Relaxed surfaces of Hf3ZrO8 (P1)

Miller indices refer to the conventional cell with roughly a = 5.1 Å, b = 5.1 Å, c = 5.3 Å, alpha = 90.1°, beta = 90.0°, gamma = 90.2°. A slab's termination, or an adsorbate's site, needn't be the most stable one. Unless it was free, the lattice is the bulk crystal's, which may come from another functional.

A (1-11) slab (12 Hf, 32 O and 4 Zr atoms), relaxed in r2SCAN with the first 21 atoms held:
48
Lattice="7.1396 0 0 -3.5568 6.3563 0 0 0 26.0334" pbc="T T F"
O -1.582 3.082 10.856
Hf 5.351 0.886 11.268
Hf 3.694 3.995 11.372
Hf 0 4.343 11.462
Zr 1.898 1.096 11.554
O 1.701 3.242 11.562
O -1.854 5.403 12.103
O 3.765 1.921 12.221
O -0.103 1.209 12.358
O 1.2 5.694 12.614
O -0.57 3.67 13.419
O 3.493 4.24 13.464
O 1.968 1.07 13.815
Hf -1.795 5.23 14.228
Hf 0.105 1.982 14.332
Hf 3.55 2.331 14.421
O 5.251 1.23 14.521
Zr 1.891 5.44 14.513
O 1.696 3.39 15.063
O -3.381 6.265 15.181
O -0.11 5.553 15.318
O 2.923 1.325 7.456
O -0.115 1.972 7.535
O 1.89 5.222 7.666
O -1.896 5.165 8.112
Hf 1.79 2.736 8.314
Hf 0.125 6.077 8.407
Hf 3.468 6.334 8.461
Zr -1.564 3.107 8.688
O 5.252 1.08 9.116
O 0.212 3.987 9.234
O 3.506 3.278 9.277
O 1.195 1.296 9.594
O 3.039 5.69 10.342
O -0.096 6.26 10.408
O 4.794 3.692 15.486
O 3.046 1.663 16.292
O -0.165 2.22 16.313
O 1.95 5.431 16.706
Hf 1.741 3.177 17.337
Hf 0.105 6.257 17.278
Hf -0.068 0.466 17.366
O -1.922 5.616 17.418
Zr -1.84 3.437 17.487
O 5.198 1.238 18.045
O 0.059 4.257 18.034
O 3.475 3.653 18.2
O 1.139 1.652 18.429
